Relaxed structures from a DFT study of Ag at the coincidence interface of Cu(111) with Ta-terminated rock-salt TaN(111)

They can include metastable forms and reference structures, such as a clean host or a free molecule. Learned potentials proposed many of the starting structures, and made any amorphous part.

A periodic cell (AgCu90N27Ta36), relaxed in r2SCAN with the first 31 atoms held:
154
Lattice="8.849 2.1896 0 -6.3207 6.5687 0 -0.1344 -0.0832 24.7872" pbc="T T T"
N 7.215 2.768 20.003
N 2.068 4.055 20.027
N 5.17 4.877 20.002
N -0.067 6.263 20.035
N 3.069 7.155 19.972
N 1.239 1.227 20.11
N 4.241 1.917 20.127
N -2.952 5.534 20.111
N -0.879 3.367 20.163
Ta 1.726 5.855 21.244
Ta 2.958 0.715 21.276
Ta 5.993 1.456 21.348
Ta 3.802 3.659 21.331
Ta 0.859 2.966 21.392
Ta -4.254 4.325 21.374
Ta -1.238 5.134 21.383
Ta -6.3 6.526 21.372
Ta -2.135 2.138 21.494
Cu 2.815 2.217 23.488
Cu 1.881 4.418 23.471
Cu -4.516 6.466 23.514
Cu 0.386 6.465 23.469
Cu 2.893 6.743 23.49
Cu -1.986 6.762 23.5
Cu 0.352 1.827 23.629
Cu 7.64 2.165 23.6
Cu 5.226 2.514 23.591
Cu -0.539 4.129 23.614
Cu -2.955 4.54 23.603
Cu 4.375 4.782 23.573
Cu -2.065 2.259 23.967
Cu 3.157 3.785 0.805
Cu -0.688 5.913 0.815
Cu 1.841 5.955 0.795
Cu 3.065 8.182 0.815
Cu 1.869 1.547 0.886
Cu 4.338 1.585 0.877
Cu 0.665 3.696 0.903
Cu -3.188 5.993 0.888
Cu 4.392 6.061 0.875
Cu 0.477 8.113 0.888
Cu -0.683 1.53 1.032
Cu -1.908 3.81 1.035
Cu 5.593 3.793 1.012
Cu -4.492 5.25 2.944
Cu 0.576 5.221 2.905
Cu 3.098 5.226 2.888
Cu 1.831 7.41 2.893
Cu 0.601 0.835 2.986
Cu 3.108 0.846 2.991
Cu -0.663 3.037 3.004
Cu 1.87 3.024 2.957
Cu 4.348 3.022 2.98
Cu 6.879 3.014 2.997
Cu 5.612 5.25 2.995
Cu -1.957 5.254 3
Cu -0.711 7.393 2.956
Cu -1.968 2.305 5.009
Cu 0.585 2.297 5.033
Cu 5.617 2.281 5.032
Cu 8.158 2.28 5.002
Cu -3.241 4.509 5.037
Cu -0.688 4.502 5.025
Cu 1.834 4.488 4.99
Cu 4.339 4.492 5.007
Cu 0.57 6.665 4.991
Cu 3.085 6.668 4.974
Cu 3.106 2.295 5.068
Cu -4.482 6.678 5.061
Cu -1.964 6.681 5.084
Cu -0.72 1.554 7.02
Cu -1.973 3.781 7.043
Cu 5.584 3.754 7.029
Cu 1.849 1.576 7.124
Cu 0.581 3.763 7.068
Cu 3.07 3.763 7.109
Cu 1.822 5.926 7.079
Cu 4.323 5.947 7.068
Cu -0.685 5.953 7.118
Cu 0.572 8.092 7.06
Cu 3.09 8.077 7.059
Cu 4.369 1.563 7.167
Cu -3.242 5.948 7.17
Cu -0.696 3.047 9.018
Cu 6.764 2.96 9.012
Cu 5.603 5.228 9.027
Ag 0.524 0.728 9.22
Cu 4.268 3.082 9.183
Cu -1.886 5.239 9.179
Cu 0.58 5.195 9.204
Cu 3.07 5.23 9.209
Cu 1.765 7.303 9.204
Cu 3.138 0.834 9.268
Cu 1.784 3.051 9.255
Cu -4.428 5.113 9.276
Cu -0.693 7.421 9.268
Cu -1.965 2.241 10.847
Cu 7.687 2.162 11.301
Cu 5.315 2.573 11.303
Cu -0.41 4.175 11.26
Cu -2.805 4.516 11.285
Cu 4.469 4.872 11.285
Cu 0.419 1.922 11.405
Cu 2.903 2.289 11.36
Cu 2.003 4.5 11.402
Cu -4.361 6.504 11.391
Cu 0.477 6.488 11.403
Cu -1.886 6.796 11.377
Cu 2.983 6.822 11.392
Ta -1.937 2.36 13.32
Ta 0.21 0.153 13.478
Ta 5.997 1.519 13.543
Ta 3.906 3.706 13.527
Ta -4.087 4.545 13.488
Ta -1.14 5.262 13.518
Ta 3.105 0.877 13.564
Ta 1.024 3.082 13.562
Ta 1.821 5.951 13.684
N 5.694 3.345 14.652
N 1.447 7.803 14.726
N -0.333 1.828 14.761
N -2.397 3.97 14.757
N 3.649 5.477 14.759
N -4.488 6.2 14.817
N 0.399 4.636 14.92
N -1.616 6.886 14.945
N 2.63 2.493 14.952
Ta 2.252 4.333 15.989
Ta 0.216 6.482 16.002
Ta 7.242 2.807 16.145
Ta 5.233 4.923 16.147
Ta 3.055 7.152 16.141
Ta 1.244 1.198 16.196
Ta 4.474 2.169 16.157
Ta -0.877 3.365 16.208
Ta -2.947 5.558 16.201
N 3.109 0.869 17.187
N 1.021 3.051 17.266
N -1.103 5.268 17.263
N 3.758 3.786 17.445
N 1.737 5.873 17.5
N -0.285 7.967 17.48
N -0.029 -0.032 17.6
N -4.233 4.332 17.589
N -2.108 2.153 17.678
Ta -0.27 1.841 18.714
Ta 2.55 2.358 18.703
Ta 5.402 3.085 18.706
Ta -2.369 4.009 18.708
Ta 0.352 4.538 18.704
Ta -4.469 6.222 18.664
Ta -1.755 6.8 18.707
Ta 3.38 5.322 18.89
Ta 1.251 7.529 18.904

A periodic cell (AgCu90N27Ta36), relaxed in r2SCAN with the first 31 atoms held:
154
Lattice="8.849 2.1896 0 -6.3207 6.5687 0 -0.1344 -0.0832 24.7872" pbc="T T T"
N 7.215 2.768 20.003
N 2.068 4.055 20.027
N 5.17 4.877 20.002
N -0.067 6.263 20.035
N 3.069 7.155 19.972
N 1.239 1.227 20.11
N 4.241 1.917 20.127
N -2.952 5.534 20.111
N -0.879 3.367 20.163
Ta 1.726 5.855 21.244
Ta 2.958 0.715 21.276
Ta 5.993 1.456 21.348
Ta 3.802 3.659 21.331
Ta 0.859 2.966 21.392
Ta -4.254 4.325 21.374
Ta -1.238 5.134 21.383
Ta -6.3 6.526 21.372
Ta -2.135 2.138 21.494
Cu 2.815 2.217 23.488
Cu 1.881 4.418 23.471
Cu -4.516 6.466 23.514
Cu 0.386 6.465 23.469
Cu 2.893 6.743 23.49
Cu -1.986 6.762 23.5
Cu 0.352 1.827 23.629
Cu 7.64 2.165 23.6
Cu 5.226 2.514 23.591
Cu -0.539 4.129 23.614
Cu -2.955 4.54 23.603
Cu 4.375 4.782 23.573
Cu -2.065 2.259 23.967
Cu 3.161 3.787 0.804
Cu -0.684 5.914 0.814
Cu 1.846 5.956 0.794
Cu 3.07 8.184 0.815
Cu 1.873 1.548 0.886
Cu 4.342 1.586 0.875
Cu 0.669 3.697 0.903
Cu -3.183 5.994 0.887
Cu 4.398 6.061 0.875
Cu 0.482 8.114 0.888
Cu -0.678 1.532 1.032
Cu -1.903 3.81 1.035
Cu 5.597 3.793 1.013
Cu 0.584 5.224 2.901
Cu 3.106 5.229 2.888
Cu -4.482 5.252 2.943
Cu -0.703 7.397 2.95
Cu 1.84 7.414 2.892
Cu 0.609 0.838 2.988
Cu 3.115 0.847 2.988
Cu -0.656 3.038 3.008
Cu 1.875 3.026 2.959
Cu 4.352 3.023 2.978
Cu 6.887 3.017 2.998
Cu 5.623 5.248 2.997
Cu -1.947 5.256 2.995
Cu -1.952 2.304 5.021
Cu 0.596 2.3 5.043
Cu 5.62 2.291 5.025
Cu 8.17 2.287 5.004
Cu -3.221 4.508 5.03
Cu -0.675 4.505 5.026
Cu 1.844 4.494 4.986
Cu 4.348 4.494 5.004
Cu 0.579 6.672 4.981
Cu 3.097 6.681 4.973
Cu 3.106 2.293 5.07
Cu -4.471 6.682 5.062
Cu -1.947 6.686 5.072
Cu -0.683 1.547 7.045
Cu 5.599 3.765 7.036
Cu 4.336 5.96 7.045
Cu 0.568 8.11 7.036
Cu -1.947 3.777 7.052
Cu 0.597 3.774 7.075
Cu 3.08 3.757 7.099
Cu -5.745 5.931 7.085
Cu 1.835 5.942 7.06
Cu -3.207 5.953 7.138
Cu -0.668 5.958 7.118
Cu 1.837 1.564 7.16
Cu 4.372 1.568 7.155
Cu -0.652 3.004 9.026
Cu 6.836 2.981 9
Cu 5.598 5.267 9.022
Cu 1.786 7.386 9.114
Cu 0.537 0.745 9.18
Cu 3.107 0.844 9.243
Cu 1.787 3.009 9.245
Cu 4.301 3.078 9.169
Cu -4.439 5.207 9.168
Cu -1.874 5.234 9.181
Cu 0.606 5.213 9.214
Cu 3.078 5.218 9.153
Cu -0.685 7.43 9.25
Cu -1.98 2.26 10.838
Cu 7.732 2.224 11.249
Cu -0.489 4.207 11.242
Cu 0.434 1.967 11.28
Cu 5.369 2.487 11.278
Cu -2.903 4.508 11.267
Cu 4.484 4.72 11.254
Cu -4.371 6.612 11.334
Ag 3.022 6.786 11.323
Cu 2.954 2.309 11.352
Cu 1.923 4.442 11.395
Cu 0.436 6.523 11.414
Cu -1.914 6.756 11.355
Ta -1.944 2.349 13.311
Ta 0.206 0.172 13.474
Ta 1.01 3.058 13.535
Ta 3.897 3.696 13.532
Ta -4.074 4.54 13.541
Ta -1.149 5.254 13.516
Ta 3.102 0.871 13.559
Ta 6 1.512 13.554
Ta 1.791 5.927 13.736
N 5.689 3.341 14.654
N 1.45 7.811 14.734
N -0.343 1.825 14.761
N -2.39 3.954 14.766
N 3.645 5.461 14.772
N -4.497 6.211 14.818
N 2.62 2.486 14.947
N 0.385 4.61 14.915
N -1.623 6.883 14.947
Ta 2.238 4.321 15.984
Ta 0.206 6.469 15.994
Ta 7.239 2.808 16.147
Ta 3.06 7.153 16.139
Ta 1.244 1.201 16.195
Ta 4.469 2.165 16.16
Ta -0.875 3.362 16.216
Ta 5.234 4.915 16.152
Ta -2.951 5.558 16.201
N 3.106 0.865 17.19
N 1.023 3.048 17.274
N -1.108 5.269 17.266
N 3.754 3.786 17.443
N 1.738 5.873 17.491
N -0.284 7.963 17.473
N -0.029 -0.036 17.595
N -4.233 4.329 17.589
N -2.111 2.153 17.683
Ta -0.271 1.837 18.712
Ta 2.553 2.357 18.706
Ta 5.402 3.082 18.704
Ta -2.37 4.009 18.71
Ta 0.353 4.538 18.704
Ta -4.47 6.22 18.664
Ta -1.753 6.804 18.71
Ta 3.378 5.322 18.888
Ta 1.249 7.53 18.903

A periodic cell (AgCu90N27Ta36), relaxed in r2SCAN with the first 31 atoms held:
154
Lattice="8.849 2.1896 0 -6.3207 6.5687 0 -0.1344 -0.0832 24.7872" pbc="T T T"
N 7.215 2.768 20.003
N 2.068 4.055 20.027
N 5.17 4.877 20.002
N -0.067 6.263 20.035
N 3.069 7.155 19.972
N 1.239 1.227 20.11
N 4.241 1.917 20.127
N -2.952 5.534 20.111
N -0.879 3.367 20.163
Ta 1.726 5.855 21.244
Ta 2.958 0.715 21.276
Ta 5.993 1.456 21.348
Ta 3.802 3.659 21.331
Ta 0.859 2.966 21.392
Ta -4.254 4.325 21.374
Ta -1.238 5.134 21.383
Ta -6.3 6.526 21.372
Ta -2.135 2.138 21.494
Cu 2.815 2.217 23.488
Cu 1.881 4.418 23.471
Cu -4.516 6.466 23.514
Cu 0.386 6.465 23.469
Cu 2.893 6.743 23.49
Cu -1.986 6.762 23.5
Cu 0.352 1.827 23.629
Cu 7.64 2.165 23.6
Cu 5.226 2.514 23.591
Cu -0.539 4.129 23.614
Cu -2.955 4.54 23.603
Cu 4.375 4.782 23.573
Cu -2.065 2.259 23.967
Cu 3.265 3.768 0.785
Cu -0.586 5.905 0.829
Cu 1.946 5.934 0.795
Cu -5.684 5.971 0.819
Cu 1.968 1.525 0.866
Cu 4.453 1.57 0.891
Cu 0.766 3.679 0.874
Cu -3.085 5.984 0.883
Cu 4.508 6.046 0.877
Cu 0.596 8.089 0.915
Cu -0.591 1.515 1.018
Cu -1.799 3.803 1.034
Cu 5.701 3.767 1.036
Cu 2.044 2.998 2.916
Cu -4.306 5.221 2.947
Cu 0.751 5.19 2.897
Cu 3.285 5.197 2.88
Cu 2.014 7.373 2.904
Cu 0.773 0.806 2.959
Cu 3.283 0.821 2.981
Cu -0.493 3.012 2.99
Cu 4.523 2.997 2.997
Cu 7.056 2.986 3.009
Cu -1.78 5.23 3.008
Cu 5.797 5.225 3.015
Cu -0.534 7.367 2.976
Cu 8.405 2.244 4.993
Cu -1.716 2.269 5.03
Cu 0.83 2.261 4.994
Cu 5.856 2.252 5.044
Cu 2.089 4.448 4.95
Cu -0.446 4.463 5.023
Cu 4.595 4.459 5.029
Cu -4.234 6.643 5.044
Cu 0.813 6.624 4.991
Cu 3.346 6.632 4.979
Cu 3.341 2.259 5.051
Cu -2.986 4.47 5.066
Cu -1.719 6.644 5.09
Cu -0.375 1.515 7.018
Cu 0.913 3.728 7.019
Cu 2.152 5.865 7.029
Cu 0.866 8.059 7.038
Cu 2.145 1.524 7.105
Cu -1.656 3.728 7.089
Cu 3.403 3.71 7.092
Cu 5.914 3.716 7.065
Cu -5.437 5.874 7.057
Cu -0.381 5.894 7.128
Cu 4.661 5.891 7.117
Cu 4.654 1.514 7.151
Cu -2.925 5.9 7.179
Cu -0.234 3.019 8.996
Cu 7.251 2.957 8.999
Cu 2.18 7.256 9.034
Cu 0.932 0.736 9.086
Cu -2.815 2.966 9.162
Cu 2.217 2.971 9.18
Cu 4.719 3.005 9.162
Cu -4.133 5.078 9.229
Cu 3.47 5.122 9.212
Cu -1.565 5.174 9.237
Cu 0.971 5.168 9.186
Cu -0.362 7.375 9.192
Cu -2.913 7.341 9.274
Cu 2.194 8.612 10.951
Cu 1.342 1.93 11.248
Ag -1.142 2.215 11.166
Cu 6.086 2.438 11.176
Cu 3.686 2.301 11.326
Cu -0.099 4.488 11.311
Cu 4.874 4.578 11.332
Cu -4.139 6.293 11.341
Cu 3.289 6.492 11.332
Cu 0.796 6.71 11.32
Cu 2.281 4.309 11.367
Cu -2.615 4.381 11.355
Cu -1.634 6.675 11.354
Ta 0.189 0.169 13.375
Ta 3.03 0.872 13.526
Ta 5.886 1.47 13.5
Ta 0.914 3.074 13.524
Ta -4.139 4.527 13.507
Ta -1.21 5.253 13.547
Ta -2.138 2.384 13.577
Ta 3.809 3.759 13.562
Ta 1.742 5.913 13.63
N 1.374 7.8 14.604
N -0.38 1.804 14.744
N 5.572 3.251 14.717
N -2.481 4.042 14.848
N 3.568 5.516 14.843
N -4.574 6.191 14.813
N 2.559 2.49 14.923
N 0.341 4.653 14.92
N -1.669 6.902 14.942
Ta 2.167 4.317 15.971
Ta 0.19 6.512 16.034
Ta 7.235 2.754 16.145
Ta 2.92 7.187 16.126
Ta 1.154 1.194 16.161
Ta 4.419 2.138 16.185
Ta -0.92 3.37 16.22
Ta 5.22 4.907 16.184
Ta -2.972 5.617 16.239
N 3.017 0.901 17.203
N 0.978 3.041 17.271
N -1.123 5.27 17.271
N 3.718 3.798 17.407
N -4.278 4.343 17.52
N 1.71 5.859 17.508
N -0.322 7.977 17.518
N -0.03 -0.013 17.633
N -2.111 2.121 17.679
Ta -0.288 1.847 18.727
Ta 2.545 2.376 18.705
Ta 5.36 3.109 18.7
Ta -2.398 3.993 18.7
Ta 0.335 4.545 18.716
Ta -4.469 6.206 18.669
Ta -1.788 6.807 18.703
Ta 3.367 5.328 18.875
Ta 1.256 7.526 18.913

A periodic cell (AgCu90N27Ta36), relaxed in r2SCAN with the first 31 atoms held:
154
Lattice="8.849 2.1896 0 -6.3207 6.5687 0 -0.1344 -0.0832 24.7872" pbc="T T T"
N 7.215 2.768 20.003
N 2.068 4.055 20.027
N 5.17 4.877 20.002
N -0.067 6.263 20.035
N 3.069 7.155 19.972
N 1.239 1.227 20.11
N 4.241 1.917 20.127
N -2.952 5.534 20.111
N -0.879 3.367 20.163
Ta 1.726 5.855 21.244
Ta 2.958 0.715 21.276
Ta 5.993 1.456 21.348
Ta 3.802 3.659 21.331
Ta 0.859 2.966 21.392
Ta -4.254 4.325 21.374
Ta -1.238 5.134 21.383
Ta -6.3 6.526 21.372
Ta -2.135 2.138 21.494
Cu 2.815 2.217 23.488
Cu 1.881 4.418 23.471
Cu -4.516 6.466 23.514
Cu 0.386 6.465 23.469
Cu 2.893 6.743 23.49
Cu -1.986 6.762 23.5
Cu 0.352 1.827 23.629
Cu 7.64 2.165 23.6
Cu 5.226 2.514 23.591
Cu -0.539 4.129 23.614
Cu -2.955 4.54 23.603
Cu 4.375 4.782 23.573
Cu -2.065 2.259 23.967
Cu 3.168 3.789 0.807
Cu -0.677 5.917 0.814
Cu -5.772 5.997 0.815
Cu 1.854 5.958 0.795
Cu 1.879 1.552 0.887
Cu 4.35 1.59 0.879
Cu 0.677 3.7 0.901
Cu -3.177 5.999 0.885
Cu 4.405 6.065 0.875
Cu 0.491 8.115 0.89
Cu -0.673 1.533 1.031
Cu -1.896 3.814 1.032
Cu 5.604 3.794 1.016
Cu 0.598 5.229 2.9
Cu 3.121 5.236 2.893
Cu -4.47 5.26 2.943
Cu 1.856 7.418 2.894
Cu 0.618 0.845 2.987
Cu 3.124 0.856 2.991
Cu -0.645 3.042 3
Cu 1.889 3.034 2.961
Cu 4.366 3.028 2.988
Cu 6.898 3.015 2.998
Cu -1.937 5.262 2.99
Cu 5.634 5.254 2.996
Cu -0.691 7.4 2.953
Cu -1.938 2.3 5.009
Cu 0.611 2.313 5.037
Cu 5.639 2.286 5.037
Cu 8.186 2.289 5.007
Cu -3.208 4.516 5.027
Cu -0.659 4.511 5.011
Cu 1.866 4.506 4.993
Cu 4.368 4.501 5.016
Cu 0.606 6.682 4.98
Cu 3.12 6.69 4.983
Cu 3.124 2.306 5.083
Cu -4.464 6.696 5.062
Cu -1.939 6.695 5.067
Cu -0.657 1.549 7.031
Cu -1.926 3.755 7.022
Cu 5.621 3.752 7.037
Cu 0.62 3.795 7.067
Cu 3.104 3.776 7.121
Cu -5.727 5.934 7.104
Cu -3.226 5.97 7.121
Cu -0.624 5.983 7.063
Cu 1.873 5.96 7.079
Cu 4.364 5.969 7.063
Cu 0.603 8.117 7.066
Cu 1.85 1.587 7.162
Cu 4.387 1.567 7.176
Cu -0.578 2.966 9.018
Cu 6.889 3.019 9.014
Cu 5.604 5.223 9.022
Cu 0.573 0.742 9.18
Cu 4.316 3.093 9.19
Cu 0.7 5.225 9.207
Cu 3.12 5.248 9.21
Ag -1.84 5.251 9.216
Cu 1.843 7.387 9.199
Cu 3.088 0.889 9.267
Cu 1.822 3.034 9.261
Cu -4.481 5.177 9.255
Cu -0.627 7.523 9.284
Cu -1.927 2.322 10.846
Cu 0.464 1.916 11.289
Cu 7.736 2.204 11.251
Cu 5.374 2.639 11.318
Cu -0.354 4.185 11.291
Cu 4.498 4.905 11.298
Cu 2.941 2.314 11.369
Cu 2.041 4.52 11.396
Cu -2.797 4.562 11.411
Cu -4.374 6.534 11.355
Cu 0.496 6.524 11.396
Cu 2.995 6.838 11.409
Cu -1.869 6.876 11.403
Ta -1.972 2.352 13.322
Ta 0.196 0.162 13.461
Ta 5.986 1.52 13.542
Ta 1.012 3.067 13.529
Ta 3.894 3.703 13.525
Ta -4.124 4.533 13.539
Ta -1.15 5.267 13.526
Ta 3.087 0.873 13.563
Ta 1.799 5.944 13.685
N -0.346 1.831 14.747
N 5.676 3.337 14.669
N 1.437 7.805 14.712
N -2.402 3.967 14.76
N 3.625 5.457 14.793
N -4.512 6.213 14.821
N 2.62 2.496 14.944
N 0.384 4.623 14.906
N -1.628 6.891 14.946
Ta 2.221 4.325 15.981
Ta 0.21 6.478 16.003
Ta 7.244 2.801 16.145
Ta 3.038 7.159 16.14
Ta 1.225 1.206 16.19
Ta 4.466 2.163 16.168
Ta -0.885 3.363 16.205
Ta 5.242 4.922 16.158
Ta -2.955 5.561 16.2
N 3.092 0.868 17.186
N 1.012 3.05 17.273
N -1.111 5.269 17.26
N 3.749 3.793 17.431
N 1.733 5.873 17.498
N -0.285 7.965 17.482
N -0.026 -0.033 17.604
N -4.24 4.335 17.581
N -2.107 2.148 17.683
Ta -0.271 1.839 18.714
Ta 2.554 2.362 18.701
Ta 5.393 3.086 18.701
Ta -2.372 4.008 18.708
Ta 0.348 4.541 18.703
Ta -4.467 6.22 18.667
Ta -1.759 6.803 18.705
Ta 3.377 5.321 18.883
Ta 1.25 7.531 18.911

A periodic cell (AgCu90N27Ta36), relaxed in r2SCAN with the first 31 atoms held:
154
Lattice="8.849 2.1896 0 -6.3207 6.5687 0 -0.1344 -0.0832 24.7872" pbc="T T T"
N 7.215 2.768 20.003
N 2.068 4.055 20.027
N 5.17 4.877 20.002
N -0.067 6.263 20.035
N 3.069 7.155 19.972
N 1.239 1.227 20.11
N 4.241 1.917 20.127
N -2.952 5.534 20.111
N -0.879 3.367 20.163
Ta 1.726 5.855 21.244
Ta 2.958 0.715 21.276
Ta 5.993 1.456 21.348
Ta 3.802 3.659 21.331
Ta 0.859 2.966 21.392
Ta -4.254 4.325 21.374
Ta -1.238 5.134 21.383
Ta -6.3 6.526 21.372
Ta -2.135 2.138 21.494
Cu 2.815 2.217 23.488
Cu 1.881 4.418 23.471
Cu -4.516 6.466 23.514
Cu 0.386 6.465 23.469
Cu 2.893 6.743 23.49
Cu -1.986 6.762 23.5
Cu 0.352 1.827 23.629
Cu 7.64 2.165 23.6
Cu 5.226 2.514 23.591
Cu -0.539 4.129 23.614
Cu -2.955 4.54 23.603
Cu 4.375 4.782 23.573
Cu -2.065 2.259 23.967
Cu 3.162 3.79 0.803
Cu -0.683 5.918 0.811
Cu -5.778 5.997 0.815
Cu 1.847 5.96 0.793
Cu 1.872 1.551 0.886
Cu 4.342 1.589 0.875
Cu 0.67 3.7 0.901
Cu -3.183 5.997 0.884
Cu 4.399 6.065 0.873
Cu 0.483 8.117 0.889
Cu -0.678 1.534 1.035
Cu -1.901 3.813 1.032
Cu 5.599 3.794 1.014
Cu 0.585 5.231 2.897
Cu 3.109 5.236 2.885
Cu -4.481 5.257 2.942
Cu -0.705 7.404 2.949
Cu 1.841 7.421 2.893
Cu 0.608 0.843 2.994
Cu 3.111 0.85 2.986
Cu -0.655 3.043 3.007
Cu 1.875 3.032 2.956
Cu 4.352 3.027 2.977
Cu 6.888 3.02 3.004
Cu -1.944 5.261 2.989
Cu 5.626 5.252 2.994
Cu -1.95 2.309 5.021
Cu 0.596 2.307 5.046
Cu 5.62 2.296 5.032
Cu 8.17 2.292 5.017
Cu -3.215 4.517 5.021
Cu -0.669 4.514 5.019
Cu 1.846 4.503 4.978
Cu 4.353 4.5 4.999
Cu 0.576 6.687 4.976
Cu 3.1 6.691 4.973
Cu 3.103 2.293 5.06
Cu -4.476 6.685 5.071
Cu -1.953 6.691 5.065
Cu -1.936 3.79 7.04
Cu 5.602 3.773 7.043
Cu 1.82 5.968 7.035
Cu 4.359 5.978 7.026
Cu -0.681 1.554 7.051
Cu 4.367 1.564 7.146
Cu 3.084 3.746 7.067
Cu 0.605 3.785 7.074
Cu -5.748 5.93 7.117
Cu -3.219 5.959 7.148
Cu -0.677 5.972 7.1
Cu 0.57 8.122 7.058
Cu 1.834 1.567 7.164
Cu -0.656 3.019 9.023
Cu 6.841 3.004 9.02
Cu 5.654 5.287 9.026
Cu 0.534 0.759 9.192
Cu 4.326 3.028 9.159
Cu -4.429 5.244 9.245
Cu 0.535 5.232 9.193
Ag 3.077 5.241 9.236
Cu -1.887 5.263 9.168
Cu 1.779 7.432 9.199
Cu 3.1 0.85 9.262
Cu 1.756 2.981 9.267
Cu -0.684 7.449 9.256
Cu -1.959 2.291 10.856
Cu -0.432 4.213 11.25
Cu 0.443 1.955 11.301
Cu 7.744 2.215 11.268
Cu 5.365 2.582 11.303
Cu -2.841 4.57 11.272
Cu 2.946 2.314 11.361
Cu 4.512 4.873 11.38
Cu 0.499 6.531 11.397
Cu -4.396 6.564 11.357
Cu -1.878 6.814 11.366
Cu 2.998 6.848 11.436
Cu 1.975 4.491 11.476
Ta -1.935 2.352 13.322
Ta 0.209 0.163 13.471
Ta 6.002 1.516 13.546
Ta 1.015 3.063 13.547
Ta -4.084 4.55 13.505
Ta -1.137 5.264 13.515
Ta 3.106 0.872 13.56
Ta 3.904 3.693 13.559
Ta 1.817 5.952 13.706
N 5.7 3.342 14.659
N 1.452 7.811 14.731
N -0.335 1.825 14.764
N -2.391 3.966 14.755
N 3.648 5.476 14.764
N -4.495 6.209 14.817
N 0.397 4.622 14.914
N -1.619 6.885 14.944
N 2.616 2.482 14.954
Ta 2.246 4.327 15.988
Ta 0.211 6.477 15.997
Ta 7.242 2.807 16.146
Ta 3.06 7.152 16.143
Ta 1.244 1.2 16.2
Ta 4.468 2.167 16.16
Ta -0.877 3.365 16.209
Ta 5.232 4.927 16.151
Ta -2.95 5.556 16.196
N 3.109 0.864 17.19
N 1.02 3.052 17.27
N -1.106 5.269 17.263
N 3.754 3.787 17.445
N 1.737 5.873 17.496
N -0.284 7.966 17.476
N -0.03 -0.035 17.6
N -4.232 4.332 17.593
N -2.111 2.154 17.679
Ta -0.272 1.838 18.713
Ta 2.551 2.357 18.704
Ta 5.401 3.084 18.704
Ta -2.368 4.01 18.709
Ta 0.352 4.539 18.705
Ta -4.47 6.222 18.666
Ta -1.753 6.801 18.709
Ta 3.379 5.322 18.89
Ta 1.25 7.529 18.904
